Relaxed point defects in LaZnSbO (P4/nmm)

Each is one defect in a periodic cell, named by the atoms that it adds and removes. Nearby atoms may have rearranged, and its site needn't be the most stable one. Unless it was free, the lattice is the bulk crystal's, which may come from another functional.

Sb in place of one Zn atom (La12O12Sb13Zn11, charge +1), loosely relaxed in r2SCAN:
48
Lattice="-4.2273 8.4547 0 0 -4.2273 -9.6045 -8.4547 -8.4547 0" pbc="T T T"
Zn -7.463 -9.395 -9.601
Zn -11.719 -5.395 -9.601
Zn -7.323 -5.389 -9.599
Zn -3.157 -5.289 -9.575
Zn -3.185 -1.05 -9.586
Zn -7.31 -0.931 -9.587
Zn -5.278 1.049 -9.6
Zn -5.199 -3.151 -9.471
Zn -1.12 -3.194 -9.493
Sb -9.517 -9.504 -7.9
Sb -9.5 -5.508 -7.908
Sb -5.272 -5.293 -7.885
Sb -5.271 -1.022 -7.859
Sb -9.505 -0.823 -7.907
Sb -5.289 3.135 -7.868
La -11.624 -3.165 -5.985
La -7.386 -3.169 -5.966
La -3.161 -3.184 -5.976
La -3.172 1.03 -5.952
La -7.394 -7.392 -5.908
La -7.383 1.068 -5.932
O -9.515 -7.397 -4.779
O -7.4 -5.259 -4.802
O -3.157 -5.265 -4.793
O -9.515 -3.171 -4.849
O -5.282 -3.187 -4.82
O -1.056 -3.176 -4.843
O -11.615 -1.06 -4.811
O -3.161 -1.054 -4.809
O -7.392 -1.049 -4.804
O -5.28 1.048 -4.779
O -3.165 3.192 -4.831
O -9.503 1.052 -4.741
La -9.537 -5.262 -3.671
La -9.516 -1.066 -3.654
La -5.273 -1.066 -3.659
La -1.076 -1.071 -3.66
La -5.266 3.19 -3.665
La -5.279 -5.268 -3.645
Sb -7.393 -3.171 -1.777
Sb -7.564 -7.394 -1.741
Sb -3.122 -3.142 -1.735
Sb -7.228 1.068 -1.698
Sb -3.171 1.054 -1.654
Sb -3.208 5.254 -1.736
Zn -9.526 -3.271 -0.138
Zn -5.256 -3.063 -0.141
Sb -9.526 1.056 -0.009

La in place of one O atom (La13O11Sb12Zn12, charge +1), loosely relaxed in r2SCAN:
48
Lattice="-4.2273 8.4547 0 0 -4.2273 -9.6045 -8.4547 -8.4547 0" pbc="T T T"
Zn -7.39 -9.172 -9.566
Zn -11.569 -5.669 -9.587
Zn -9.226 -3.151 -9.596
Zn -5.363 -7.447 -9.434
Zn -5.228 -3.207 -9.413
Zn -7.388 -1.029 -9.359
La -11.727 -3.333 -8.053
Sb -5.428 2.888 -7.987
Sb -9.591 -9.377 -7.91
Sb -9.323 -5.416 -7.882
Sb -5.152 -1.041 -7.87
Sb -5.318 -5.324 -7.807
Sb -9.505 -1.12 -7.656
La -7.254 -3.194 -5.936
La -3.032 -3.142 -5.865
La -7.351 1.032 -5.916
La -7.389 -7.427 -5.84
La -3.132 1.101 -5.823
La -11.53 -3.086 -5.225
O -5.229 -3.167 -4.814
O -7.341 3.19 -4.773
O -9.469 -7.413 -4.664
O -7.411 -5.239 -4.735
O -7.365 -1.052 -4.699
O -3.119 -1.028 -4.694
O -5.284 1.048 -4.728
O -9.453 1.093 -4.716
O -3.113 3.108 -4.571
O -11.568 -0.898 -4.453
O -5.332 5.329 -4.507
La -5.234 -5.246 -3.628
La -5.26 -1.045 -3.61
La -5.328 3.133 -3.52
La -9.386 -5.441 -3.39
La -1.112 -0.964 -3.397
La -9.393 -0.786 -3.377
Sb -7.335 -3.121 -1.803
Sb -3.087 5.258 -1.847
Sb -3.303 1.043 -1.704
Sb -3.305 -3.254 -1.59
Sb -7.249 1.157 -1.622
Sb -7.342 -7.232 -1.521
Zn -5.273 5.111 -0.182
Zn -9.44 -3.16 -0.129
Zn -7.279 -1.059 -0.062
Zn -3.145 3.225 -0.097
Zn -3.314 -1.089 0
Zn -1.379 1.066 -0.022

La in place of one O atom (La13O11Sb12Zn12, charge +3), loosely relaxed in r2SCAN:
48
Lattice="-4.2273 8.4547 0 0 -4.2273 -9.6045 -8.4547 -8.4547 0" pbc="T T T"
Zn -5.274 -3.183 -9.558
Zn -3.185 -5.312 -9.546
Zn -9.337 -3.124 -9.487
Zn -5.568 1.085 -9.312
Zn -11.575 -5.236 -9.211
Sb -9.648 -9.328 -8.127
Sb -9.479 -0.847 -8.082
Sb -5.337 -5.31 -7.959
Sb -5.3 -1.107 -7.832
Sb -5.344 3.248 -7.767
Sb -9.427 -5.158 -7.681
La -11.798 -2.706 -6.897
La -7.307 -7.372 -6.029
La -7.338 1.072 -6.032
La -7.282 -3.18 -5.934
La -3.117 -3.191 -5.948
La -3.11 1.05 -5.911
O -11.493 -1.191 -4.948
O -5.033 5.235 -4.876
O -9.364 -7.535 -4.789
O -5.25 -3.205 -4.773
O -3.105 -1.078 -4.824
O -7.378 -1.019 -4.84
O -5.277 1.027 -4.807
O -9.45 1.099 -4.828
O -7.368 3.19 -4.788
O -7.329 -5.358 -4.727
O -3.013 2.917 -4.461
La -11.116 -3.413 -4.103
La -5.262 -1.062 -3.657
La -1.061 -1.131 -3.663
La -5.23 -5.264 -3.592
La -9.348 -0.771 -3.597
La -5.369 3.045 -3.6
La -9.177 -5.79 -3.338
Sb -7.629 -3.139 -1.919
Sb -3.143 -3.169 -1.716
Sb -3.198 0.936 -1.698
Sb -7.347 1.017 -1.668
Sb -7.277 -7.531 -1.506
Sb -3.465 5.444 -1.276
Zn -5.398 -3.075 -0.29
Zn -7.42 -5.141 -0.154
Zn -3.354 3.066 -0.09
Zn -9.546 -2.901 -0.043
Zn -7.47 -1.109 -0.005
Zn -1.133 1.02 -0.043
Zn -7.312 3.166 -0.048

La in place of one O atom (La13O11Sb12Zn12, charge +5), loosely relaxed in r2SCAN:
48
Lattice="-4.2273 8.4547 0 0 -4.2273 -9.6045 -8.4547 -8.4547 0" pbc="T T T"
Zn -7.429 -5.216 -9.55
Zn -9.292 -3.151 -9.464
Zn -7.397 -0.955 -9.537
Zn -5.231 -3.2 -9.411
Zn -11.61 -5.381 -9.285
Sb -1.377 -0.862 -8.188
Sb -5.325 -5.393 -7.894
Sb -9.539 -0.972 -7.928
Sb -5.257 -1.007 -7.856
Sb -5.447 3.091 -7.924
Sb -9.481 -5.204 -7.659
La -12.149 -2.852 -7.129
La -7.176 -3.182 -6.036
La -3.152 -3.201 -6.009
La -7.375 1.049 -5.951
La -7.318 -7.402 -5.924
La -3.084 1.02 -5.841
O -4.931 5.22 -5.043
O -11.419 -1.229 -4.877
O -3.128 -5.237 -4.814
O -5.261 -3.181 -4.843
O -3.089 -1.123 -4.818
O -5.274 1.024 -4.797
O -9.355 -7.56 -4.69
O -5.267 -7.313 -4.69
O -7.465 -5.225 -4.672
O -7.484 -1.09 -4.745
La -10.738 -3.344 -4.482
O -2.963 3.05 -4.486
La -1.004 -1.213 -3.682
La -5.286 3.127 -3.684
La -5.23 -5.193 -3.587
La -5.261 -1.056 -3.644
La -9.268 -0.578 -3.265
La -9.214 -5.861 -3.159
Sb -3.173 -3.183 -1.764
Sb -7.545 -3.081 -1.793
Sb -3.32 0.943 -1.751
Sb -7.247 1.159 -1.591
Sb -3.224 5.398 -1.591
Sb -7.311 -7.478 -1.332
Zn -5.327 -3.163 -0.157
Zn -3.451 3.107 -0.243
Zn -3.3 -1.117 -0.055
Zn -1.298 0.94 -0.104
Zn -7.454 -5.069 -0.013
Zn -9.499 -2.879 -0.005
Zn -5.411 5.247 -0.011

La in place of one O atom (La13O11Sb12Zn12, charge +2, atomic moments summing to 0.6 μB), loosely relaxed in r2SCAN:
48
Lattice="-4.2273 8.4547 0 0 -4.2273 -9.6045 -8.4547 -8.4547 0" pbc="T T T"
Zn -7.477 -5.347 -9.594
Zn -5.285 -3.178 -9.553
Zn -3.168 -5.348 -9.533
Zn -9.356 -3.109 -9.447
Zn -5.474 1.096 -9.387
Zn -11.582 -5.27 -9.269
Sb -9.655 -9.289 -8.124
Sb -9.469 -0.813 -8.069
Sb -5.33 -5.304 -7.954
Sb -5.288 -1.08 -7.854
Sb -5.325 3.223 -7.773
Sb -9.451 -5.16 -7.677
La -11.778 -2.69 -6.943
La -7.336 -7.375 -6.003
La -7.283 -3.174 -5.953
La -7.344 1.071 -6.01
La -3.1 -3.191 -5.938
La -3.119 1.064 -5.882
O -11.517 -1.085 -4.897
O -5.057 5.233 -4.899
O -9.396 -7.517 -4.782
O -5.25 -3.203 -4.787
O -3.107 -1.081 -4.82
O -7.38 -1.036 -4.848
O -5.3 1.015 -4.779
O -9.447 1.107 -4.812
O -7.362 3.19 -4.775
O -7.353 -5.337 -4.708
O -3.057 2.83 -4.365
La -11.127 -3.442 -4.26
La -5.266 -1.071 -3.657
La -1.032 -1.121 -3.667
La -5.244 -5.264 -3.598
La -9.391 -0.801 -3.611
La -5.365 3.038 -3.555
La -9.223 -5.787 -3.273
Sb -7.592 -3.134 -1.925
Sb -3.125 -3.175 -1.723
Sb -3.196 0.888 -1.671
Sb -7.376 1.002 -1.652
Sb -7.287 -7.526 -1.502
Sb -3.369 5.397 -1.4
Zn -5.389 -3.067 -0.292
Zn -7.423 -5.125 -0.152
Zn -9.52 -2.874 -0.051
Zn -3.327 3.054 -0.107
Zn -1.127 1.039 -0.001
Zn -7.321 3.181 -0.049

La in place of one O atom (La13O11Sb12Zn12, charge +4, atomic moments summing to 0.4 μB), loosely relaxed in r2SCAN:
48
Lattice="-4.2273 8.4547 0 0 -4.2273 -9.6045 -8.4547 -8.4547 0" pbc="T T T"
Zn -7.453 -5.296 -9.589
Zn -3.212 -5.327 -9.556
Zn -5.26 -3.186 -9.532
Zn -9.317 -3.125 -9.48
Zn -5.556 1.08 -9.342
Zn -11.614 -5.286 -9.228
Sb -9.701 -9.301 -8.166
Sb -9.485 -0.856 -8.068
Sb -5.333 -5.314 -7.938
Sb -5.296 -1.087 -7.837
Sb -5.366 3.234 -7.78
Sb -9.459 -5.165 -7.686
La -11.892 -2.69 -7.013
La -7.304 -7.373 -6.01
La -3.132 -3.196 -5.952
La -7.34 1.072 -6.023
La -7.259 -3.18 -5.938
La -3.103 1.047 -5.894
O -11.446 -1.224 -4.986
O -4.962 5.211 -4.88
O -9.352 -7.55 -4.764
O -5.23 -7.342 -4.796
O -5.255 -3.202 -4.787
O -3.093 -1.094 -4.826
O -7.395 -1.024 -4.819
O -5.273 1.027 -4.803
O -7.36 3.196 -4.781
O -7.361 -5.333 -4.7
O -2.996 2.924 -4.434
La -11.06 -3.407 -4.175
La -1.052 -1.155 -3.666
La -5.256 -1.06 -3.652
La -5.225 -5.247 -3.58
La -5.355 3.04 -3.59
La -9.312 -0.716 -3.533
La -9.173 -5.836 -3.279
Sb -7.615 -3.12 -1.88
Sb -3.139 -3.164 -1.723
Sb -3.218 0.914 -1.712
Sb -7.324 1.039 -1.653
Sb -7.281 -7.531 -1.46
Sb -3.448 5.416 -1.353
Zn -5.384 -3.063 -0.278
Zn -7.428 -5.122 -0.132
Zn -9.557 -2.871 -0.066
Zn -1.177 0.999 -0.063
Zn -3.382 3.054 -0.135
Zn -7.327 3.187 -0.04

La in place of one Sb atom (La13O12Sb11Zn12, charge +2), loosely relaxed in r2SCAN:
48
Lattice="-4.2273 8.4547 0 0 -4.2273 -9.6045 -8.4547 -8.4547 0" pbc="T T T"
Zn -7.457 -9.644 -9.57
Zn -11.678 -5.613 -9.574
Zn -7.423 -0.963 -9.595
Zn -7.51 -5.295 -9.54
Zn -9.548 -3.189 -9.54
Zn -0.979 -3.157 -9.505
Zn -3.109 -0.794 -9.429
Zn -9.815 -7.404 -9.318
Sb -5.293 -5.211 -8.005
Sb -5.294 -0.954 -7.987
Sb -9.545 -1.056 -7.899
Sb -5.259 3.144 -7.909
Sb -9.554 -5.223 -7.762
Sb -9.404 -9.57 -7.711
La -7.332 -7.282 -6.272
La -7.331 1.123 -6.137
La -3.204 -3.164 -5.991
La -7.391 -3.148 -5.977
La -3.22 0.986 -6.026
La -11.649 -3.204 -5.944
O -5.315 -7.404 -4.968
O -9.433 -7.488 -4.918
O -7.291 -5.329 -4.911
O -3.24 -5.285 -4.867
O -7.332 -0.958 -4.901
O -5.327 -3.153 -4.791
O -3.231 -0.987 -4.837
O -5.265 1.112 -4.829
O -9.421 -3.191 -4.686
O -1.186 -3.208 -4.708
O -3.154 3.527 -4.289
O -11.61 -1.615 -4.132
La -9.246 -5.539 -3.767
La -9.303 -0.82 -3.75
La -5.275 -5.249 -3.683
La -5.311 -1.005 -3.663
La -1.209 -1.057 -3.596
La -5.497 3.146 -3.595
La -11.085 -3.285 -2.544
Sb -3.368 -3.086 -1.666
Sb -7.362 -7.643 -1.642
Sb -7.745 -3.255 -1.586
Sb -7.431 1.055 -1.631
Sb -3.055 1.339 -1.625
Zn -5.005 5.263 -0.516
Zn -5.23 1.144 -0.064
Zn -5.469 -3.169 -0.004
Zn -3.107 -0.978 -0.002

La in place of one Sb atom (La13O12Sb11Zn12, charge +4), relaxed in r2SCAN:
48
Lattice="-4.2273 8.4547 0 0 -4.2273 -9.6045 -8.4547 -8.4547 0" pbc="T T T"
Zn -9.548 -3.214 -9.602
Zn -7.392 -1.041 -9.553
Zn -3.151 -0.774 -9.593
Zn -7.397 -9.655 -9.549
Zn -9.715 -7.411 -9.503
Zn -5.307 -7.405 -9.513
Zn -7.439 -5.314 -9.539
Zn -3.158 -5.146 -9.543
Zn -5.083 1.085 -9.525
Sb -9.537 -9.573 -7.882
Sb -9.56 -5.274 -7.857
Sb -5.295 -5.222 -7.922
Sb -9.507 -1.129 -7.886
Sb -5.232 -1.07 -7.931
Sb -5.232 3.233 -7.891
La -7.343 -7.469 -6.058
La -11.634 -3.129 -6.095
La -7.379 1.06 -6.149
La -7.325 -3.177 -5.969
La -3.245 -3.142 -5.983
La -3.22 1.117 -5.971
O -9.51 -7.399 -4.927
O -5.243 -7.373 -4.918
O -7.348 -5.296 -4.88
O -3.188 -5.245 -4.889
O -7.359 -1.051 -4.884
O -5.338 1.043 -4.861
O -5.288 -3.173 -4.78
O -3.211 -1 -4.836
O -11.615 -1.121 -4.655
O -3.167 3.309 -4.47
O -9.76 -3.172 -4.356
O -5.024 5.3 -4.361
La -9.285 -5.479 -3.656
La -5.27 -5.285 -3.669
La -1.218 -0.875 -3.671
La -9.337 -0.839 -3.695
La -5.307 -1.036 -3.64
La -5.514 2.991 -3.637
La -11.597 -3.25 -2.865
Sb -7.378 -7.651 -1.682
Sb -3.154 1.294 -1.686
Sb -7.543 -3.278 -1.592
Sb -3.043 -3.08 -1.589
Sb -7.426 1.044 -1.646
Zn -5.252 1.072 -0.06
Zn -1.043 1.053 -0.052
Zn -11.612 -1.362 0.001

La in place of one Sb atom (La13O12Sb11Zn12, charge -2), loosely relaxed in r2SCAN:
48
Lattice="-4.2273 8.4547 0 0 -4.2273 -9.6045 -8.4547 -8.4547 0" pbc="T T T"
Zn -7.461 -5.272 -9.551
Zn -9.6 -3.245 -9.597
Zn -7.519 -9.37 -9.517
Zn -3.05 -5.111 -9.494
Zn -1.048 -3.196 -9.478
Zn -7.348 -0.958 -9.544
Zn -3.08 -0.717 -9.286
Zn -4.804 1.179 -9.28
Sb -9.633 -5.386 -8.011
Sb -5.27 -5.327 -7.974
Sb -9.546 -1.141 -7.898
Sb -9.468 -9.593 -7.702
Sb -5.37 -1.193 -7.742
Sb -5.289 3.25 -7.679
La -7.488 0.941 -6.121
La -7.377 -7.427 -6.039
La -3.156 1.064 -6.032
La -11.615 -3.184 -5.916
La -7.418 -3.18 -5.936
La -3.198 -3.14 -5.946
O -9.519 -7.356 -4.866
O -5.3 -7.403 -4.851
O -3.295 -5.297 -4.854
O -5.357 0.953 -4.923
O -7.371 -5.303 -4.842
O -7.408 -1.06 -4.772
O -3.175 -0.997 -4.78
O -9.519 -3.157 -4.707
O -5.279 -3.179 -4.73
O -11.582 -1.018 -4.742
O -3.158 3.209 -4.653
O -5.183 5.305 -4.582
La -5.517 2.951 -3.859
La -9.408 -5.314 -3.656
La -5.305 -1.062 -3.652
La -1.071 -0.912 -3.673
La -5.324 -5.304 -3.645
La -9.498 -1.002 -3.617
La -3.7 4.719 -2.324
Sb -7.194 -3.114 -1.651
Sb -7.441 1.152 -1.655
Sb -7.473 -7.279 -1.644
Sb -3.195 1.407 -1.601
Sb -2.657 -2.998 -1.534
Zn -9.784 -3.228 -0.593
Zn -11.533 -1.37 -0.644
Zn -4.992 -3.258 -0.071
Zn -5.297 1.092 -0.003

La in place of one Sb atom (La13O12Sb11Zn12, charge -4), relaxed in r2SCAN:
48
Lattice="-4.2273 8.4547 0 0 -4.2273 -9.6045 -8.4547 -8.4547 0" pbc="T T T"
Zn -9.642 -3.308 -9.551
Zn -5.174 -3.13 -9.589
Zn -7.548 -9.337 -9.499
Zn -1.237 -3.205 -9.522
Zn -7.376 -5.368 -9.408
Zn -7.334 -1.187 -9.402
Zn -4.538 0.713 -9.331
Sb -5.007 -5.352 -8.095
Sb -9.546 -1.082 -7.896
Sb -9.518 -5.314 -7.78
Sb -9.516 -9.591 -7.686
Sb -5.286 -1.249 -7.688
Sb -5.24 3.123 -7.613
La -7.453 0.935 -6.109
La -3.177 1.032 -6.051
La -7.381 -7.457 -5.99
La -11.642 -3.183 -5.989
La -3.178 -3.215 -5.957
La -7.42 -3.193 -5.892
O -9.515 -7.378 -4.869
O -3.293 -5.353 -4.852
O -5.367 0.884 -4.87
O -5.302 -7.419 -4.824
O -7.335 -5.303 -4.841
O -5.304 -3.226 -4.721
O -7.431 -1.098 -4.745
O -3.246 -1.057 -4.738
O -3.161 3.218 -4.702
O -5.215 5.304 -4.673
O -11.64 -1.067 -4.622
O -9.626 -3.155 -4.534
La -5.428 2.951 -3.894
La -9.419 -5.375 -3.644
La -5.284 -5.311 -3.611
La -5.326 -1.106 -3.612
La -9.488 -0.961 -3.564
La -1.218 -0.894 -3.61
La -3.512 5.038 -2.524
Sb -3.269 1.599 -1.691
Sb -7.481 -7.242 -1.579
Sb -7.242 -3.129 -1.574
Sb -7.438 1.004 -1.571
Sb -6.844 4.96 -1.611
Zn -4.405 7.265 -0.702
Zn -10.394 -2.124 -0.474
Zn -2.773 -1.033 -0.452
Zn -2.09 3.821 -0.367
Zn -4.902 -3.214 -0.219

La in place of one Sb atom (La13O12Sb11Zn12, charge +1, atomic moments summing to 0.5 μB), loosely relaxed in r2SCAN:
48
Lattice="-4.2273 8.4547 0 0 -4.2273 -9.6045 -8.4547 -8.4547 0" pbc="T T T"
Zn -7.476 -9.603 -9.577
Zn -5.484 -7.402 -9.589
Zn -3.076 -5.222 -9.581
Zn -7.511 -5.295 -9.516
Zn -9.543 -3.201 -9.538
Zn -0.976 -3.166 -9.494
Zn -7.388 -0.953 -9.538
Zn -3.178 -0.771 -9.539
Zn -9.872 -7.408 -9.324
Sb -5.285 -5.223 -7.993
Sb -9.565 -1.061 -7.899
Sb -5.267 -1.004 -7.925
Sb -5.241 3.143 -7.871
Sb -9.58 -5.23 -7.771
Sb -9.436 -9.572 -7.723
La -7.349 -7.279 -6.25
La -7.33 1.117 -6.134
La -3.176 -3.161 -5.974
La -7.385 -3.149 -5.994
La -3.208 1.02 -5.998
La -11.647 -3.202 -5.927
O -5.307 -7.387 -4.978
O -9.426 -7.488 -4.924
O -7.289 -5.308 -4.908
O -3.22 -5.285 -4.852
O -7.326 -0.97 -4.896
O -5.319 -3.157 -4.789
O -3.22 -0.989 -4.816
O -5.274 1.094 -4.818
O -9.426 -3.188 -4.692
O -1.161 -3.191 -4.672
O -3.154 3.453 -4.36
O -11.6 -1.544 -4.198
La -9.27 -5.509 -3.78
La -9.317 -0.826 -3.759
La -5.271 -5.26 -3.682
La -5.303 -1.013 -3.651
La -1.173 -1.036 -3.584
La -5.451 3.15 -3.584
La -11.102 -3.25 -2.524
Sb -7.352 -7.565 -1.646
Sb -7.775 -3.225 -1.582
Sb -3.376 -3.103 -1.648
Sb -7.413 1.066 -1.611
Sb -3.033 1.275 -1.628
Zn -5.009 5.192 -0.597
Zn -11.762 -1.408 -0.077
Zn -5.194 1.13 -0.057

La in place of one Sb atom (La13O12Sb11Zn12, charge +3, atomic moments summing to 0.5 μB), loosely relaxed in r2SCAN:
48
Lattice="-4.2273 8.4547 0 0 -4.2273 -9.6045 -8.4547 -8.4547 0" pbc="T T T"
Zn -11.617 -5.555 -9.571
Zn -7.444 -5.326 -9.558
Zn -3.09 -5.165 -9.572
Zn -1.025 -3.141 -9.595
Zn -7.39 -9.644 -9.548
Zn -9.777 -7.389 -9.535
Zn -5.022 1.147 -9.485
Zn -3.093 -0.875 -9.338
Sb -5.256 -5.223 -7.999
Sb -9.487 -1.137 -7.902
Sb -5.296 -1.063 -7.927
Sb -9.447 -9.556 -7.803
Sb -9.525 -5.227 -7.836
Sb -5.267 3.288 -7.822
La -7.332 -7.434 -6.099
La -7.238 -3.161 -6.075
La -7.425 1.02 -6.148
La -11.63 -3.129 -5.957
La -3.246 -3.116 -6.031
La -3.211 1.126 -6.008
O -9.508 -7.382 -4.953
O -5.241 -7.351 -4.914
O -7.344 -5.235 -4.903
O -3.207 -5.231 -4.912
O -7.408 -1.11 -4.878
O -5.373 0.996 -4.891
O -7.384 -9.413 -4.792
O -5.27 -3.166 -4.811
O -3.194 -1.009 -4.835
O -3.185 3.154 -4.63
O -4.93 5.3 -4.314
O -10.025 -3.149 -4.108
La -9.308 -5.452 -3.724
La -5.279 -5.272 -3.681
La -5.318 -1.06 -3.667
La -9.431 -0.861 -3.671
La -1.14 -0.876 -3.711
La -5.516 2.964 -3.738
La -3.26 4.941 -2.539
Sb -7.402 -7.633 -1.664
Sb -7.427 1.041 -1.696
Sb -3.119 1.384 -1.667
Sb -7.498 -3.294 -1.586
Sb -2.997 -3.084 -1.623
Zn -5.271 1.103 -0.111
Zn -5.255 -3.214 -0.01
Zn -9.536 1.006 -0.014
Zn -7.398 3.184 -0.012

La in place of one Sb atom (La13O12Sb11Zn12, charge -1, atomic moments summing to 0.5 μB), loosely relaxed in r2SCAN:
48
Lattice="-4.2273 8.4547 0 0 -4.2273 -9.6045 -8.4547 -8.4547 0" pbc="T T T"
Zn -9.605 -3.245 -9.589
Zn -7.495 -9.402 -9.524
Zn -7.451 -5.3 -9.532
Zn -3.05 -5.122 -9.493
Zn -1.044 -3.182 -9.484
Zn -7.304 -0.982 -9.545
Zn -3.066 -0.715 -9.303
Zn -4.843 1.174 -9.31
Sb -9.642 -5.384 -8
Sb -5.263 -5.284 -7.967
Sb -9.501 -1.111 -7.927
Sb -5.321 -1.189 -7.763
Sb -9.448 -9.582 -7.716
Sb -5.274 3.251 -7.706
La -7.478 0.949 -6.125
La -7.363 -7.446 -6.032
La -3.19 -3.143 -5.952
La -3.164 1.074 -6.031
La -11.623 -3.198 -5.913
La -7.415 -3.179 -5.944
O -9.512 -7.373 -4.876
O -7.36 -5.302 -4.853
O -3.286 -5.293 -4.869
O -5.362 0.956 -4.93
O -5.294 -7.421 -4.846
O -7.428 -1.061 -4.784
O -3.172 -0.999 -4.791
O -9.535 -3.171 -4.665
O -5.284 -3.177 -4.742
O -11.594 -1.04 -4.699
O -3.162 3.195 -4.669
O -5.167 5.295 -4.553
La -5.519 2.938 -3.849
La -9.389 -5.337 -3.675
La -5.318 -1.06 -3.663
La -1.098 -0.904 -3.658
La -5.307 -5.295 -3.645
La -9.495 -0.995 -3.581
La -3.635 4.77 -2.368
Sb -7.472 -7.291 -1.653
Sb -7.243 -3.127 -1.651
Sb -7.452 1.12 -1.652
Sb -3.172 1.438 -1.629
Sb -2.729 -3.044 -1.547
Zn -11.581 -1.351 -0.577
Zn -9.808 -3.184 -0.502
Zn -5.063 -3.201 -0.042
Zn -5.292 1.105 -0.04

La in place of one Sb atom (La13O12Sb11Zn12, charge -3, atomic moments summing to 0.5 μB), loosely relaxed in r2SCAN:
48
Lattice="-4.2273 8.4547 0 0 -4.2273 -9.6045 -8.4547 -8.4547 0" pbc="T T T"
Zn -5.225 -3.112 -9.595
Zn -7.536 -9.327 -9.486
Zn -7.414 -5.319 -9.476
Zn -9.638 -3.282 -9.534
Zn -1.106 -3.175 -9.454
Zn -7.339 -1.093 -9.433
Zn -4.534 0.706 -9.352
Sb -5.121 -5.339 -8.042
Sb -9.538 -1.09 -7.884
Sb -9.528 -5.31 -7.806
Sb -9.499 -9.58 -7.664
Sb -5.288 -1.234 -7.712
Sb -5.256 3.139 -7.727
La -7.46 0.942 -6.107
La -7.368 -7.433 -6.014
La -11.639 -3.204 -5.987
La -3.19 -3.209 -5.969
La -3.191 1.052 -6.047
La -7.418 -3.198 -5.913
O -9.511 -7.363 -4.885
O -3.266 -5.336 -4.851
O -5.368 0.935 -4.881
O -5.299 -7.406 -4.826
O -7.348 -5.298 -4.826
O -7.424 -1.091 -4.76
O -3.249 -1.045 -4.782
O -5.301 -3.222 -4.734
O -11.63 -1.079 -4.662
O -3.197 3.186 -4.686
O -5.221 5.265 -4.663
O -9.629 -3.177 -4.55
La -5.466 2.945 -3.793
La -1.183 -0.918 -3.705
La -9.417 -5.382 -3.633
La -5.292 -5.301 -3.614
La -5.321 -1.103 -3.631
La -9.488 -0.966 -3.588
La -3.493 5.027 -2.519
Sb -7.458 -7.233 -1.587
Sb -2.673 -3.317 -1.58
Sb -7.283 -3.118 -1.598
Sb -7.448 1.067 -1.598
Sb -3.18 1.342 -1.643
Zn -4.221 7.244 -0.749
Zn -10.244 -2.245 -0.504
Zn -2.158 3.714 -0.34
Zn -5.002 -3.244 -0.164
Zn -2.874 -1.039 -0.183

La in place of one Zn atom (La13O12Sb12Zn11, charge +1), loosely relaxed in r2SCAN:
48
Lattice="-4.2273 8.4547 0 0 -4.2273 -9.6045 -8.4547 -8.4547 0" pbc="T T T"
Zn -3.152 -5.289 -9.565
Zn -3.21 -1.059 -9.577
Zn -7.263 -0.922 -9.603
Zn -5.284 1.059 -9.556
La -9.5 -3.151 -9.515
Zn -1.123 -3.205 -9.533
Zn -5.203 -3.139 -9.48
Sb -9.518 -9.505 -7.924
Sb -9.484 -5.608 -7.873
Sb -5.283 -5.296 -7.896
Sb -9.519 -0.725 -7.874
Sb -5.293 3.148 -7.852
Sb -5.273 -1.019 -7.834
La -3.16 -3.185 -5.964
La -3.16 1.021 -5.956
La -7.393 -7.396 -5.878
La -11.635 -3.165 -5.934
La -7.381 -3.172 -5.908
La -7.391 1.072 -5.921
O -9.54 -7.415 -4.776
O -7.399 -5.263 -4.791
O -3.156 -5.261 -4.794
O -9.523 -3.177 -4.821
O -5.276 -3.186 -4.807
O -1.059 -3.175 -4.826
O -11.613 -1.058 -4.794
O -3.159 -1.064 -4.814
O -7.396 -1.041 -4.801
O -5.265 1.041 -4.812
O -3.159 3.186 -4.831
O -9.503 1.062 -4.733
La -9.544 -5.284 -3.661
La -5.262 -1.041 -3.664
La -5.265 3.17 -3.671
La -5.27 -5.271 -3.639
La -1.081 -1.053 -3.645
La -9.513 -1.049 -3.641
Sb -7.563 -7.4 -1.8
Sb -7.398 -3.167 -1.83
Sb -7.195 1.061 -1.773
Sb -3.09 -3.137 -1.744
Sb -3.176 1.049 -1.66
Sb -3.252 5.243 -1.744
Zn -9.541 -3.309 -0.197
Zn -5.256 -3.03 -0.196
Zn -7.493 -5.148 -0.049
Zn -11.746 -1.18 -0.01
Zn -7.294 -1.168 -0.043

Zn in place of one O atom (La12O11Sb12Zn13, charge +2), loosely relaxed in r2SCAN:
48
Lattice="-4.2273 8.4547 0 0 -4.2273 -9.6045 -8.4547 -8.4547 0" pbc="T T T"
Zn -11.659 -5.258 -9.603
Zn -9.542 -3.192 -9.592
Zn -5.173 -3.212 -9.57
Zn -1.151 -3.188 -9.483
Zn -7.379 -0.991 -9.491
Zn -7.447 -9.406 -9.436
Sb -5.122 -5.519 -8.084
Sb -9.523 -5.349 -7.926
Sb -5.239 -1.061 -7.883
Sb -5.302 3.067 -7.915
Sb -9.567 -9.502 -7.836
Sb -9.506 -1.124 -7.833
La -6.96 -3.596 -6.498
La -11.832 -3.222 -6.068
La -3.133 -3.205 -5.957
La -7.382 -7.508 -5.927
La -7.459 1.013 -5.868
La -3.192 1.005 -5.922
Zn -9.073 -2.285 -5.284
O -7.388 -5.282 -4.946
O -5.301 -3.238 -4.925
O -9.515 -7.437 -4.777
O -3.192 -1.077 -4.76
O -5.323 1.005 -4.752
O -7.406 3.161 -4.785
O -3.125 3.233 -4.839
O -5.304 5.25 -4.794
O -11.574 -1.059 -4.676
O -5.354 -7.351 -4.645
O -7.62 -0.982 -4.633
La -9.479 -5.331 -3.713
La -5.383 -1.094 -3.687
La -5.315 -5.222 -3.617
La -1.074 -1.057 -3.603
La -5.298 3.15 -3.623
La -9.665 -0.639 -3.116
Sb -7.498 -3.219 -1.752
Sb -3.155 -3.221 -1.745
Sb -3.147 1.106 -1.721
Sb -3.153 5.286 -1.734
Sb -7.526 -7.236 -1.57
Sb -7.347 1.133 -1.577
Zn -5.312 -3.34 -0.202
Zn -3.03 -1.068 -0.164
Zn -5.257 5.211 -0.058
Zn -9.555 -3.218 -0.002
Zn -7.381 -1.102 -0.017
Zn -3.144 3.201 -0.006
